Crystal record: CaMg2InO (P4/mmm)

CaMg2InO was derived from Ca3InO (Pm-3m; itself a constructed crystal) by replacing 66.7% of the Ca by Mg in an ordered pattern.

Method
Structure relaxed by r2SCAN in the program VASP. Relaxed separately: PBEsol (VASP), the machine-learned potential SevenNet-0 and LDA (GPAW).

Computing times, on virtual CPUs of a shared AMD EPYC server
Method | k-points | One run
r2SCAN (VASP) | 8×8×8 | not given
PBEsol (VASP) | 8×8×8 | not given
LDA (GPAW) | 8×8×8 | 2.4 min on 2 CPUs
r2SCAN+D3(BJ) (VASP) | 8×8×8 | not given
SevenNet-0 | n/a | under 1 s on 1 CPU
One run is the wall time to compute the 5-atom cell from scratch, at fixed geometry with those k-points, plus any analysis of its bands, orbitals and charges, which differs between methods.

r2SCAN: This metal's shear constants change too much with the k-mesh or smearing to give. The density of states is a broadened average over interpolated bands, and can be 20% or more from the value at the Fermi level itself.

Properties
Property | r2SCAN | PBEsol | SevenNet-0 | LDA
Formation energy (eV/atom) | −1.218 | −1.155 | −1.051 | −1.274
Volume per atom (Å³) | 18.56 | 18.38 | 19.47 | 17.63
Bulk modulus (GPa) | 65 | 62 | 80 | n/a
Density of states within 0.4 eV of E_F (states/eV per atom) | 0.28 | 0.33 | n/a | 0.32
Shear modulus (GPa) | n/a | n/a | 33 | n/a

It has no band gap in r2SCAN, and the states at the Fermi level are mainly In p and Ca d.

Stability
At 0 K, PBEsol finds no imaginary vibration at the zone centre, though SevenNet-0 finds it unstable, with imaginary vibration at the zone centre (down to 198i cm⁻¹).

Structure
The crystal is tetragonal (P4/mmm). Its primitive cell in JSON:
{"lattice_angstrom": [[4.4083, 0.0, 0.0], [0.0, 4.4083, 0.0], [0.0, 0.0, 4.7746]], "species": ["O", "Mg", "Mg", "Ca", "In"], "fractional": [[0.5, 0.5, 0.5], [0.0, 0.5, 0.5], [0.5, 0.0, 0.5], [0.5, 0.5, 0.0], [0.0, 0.0, 0.0]]}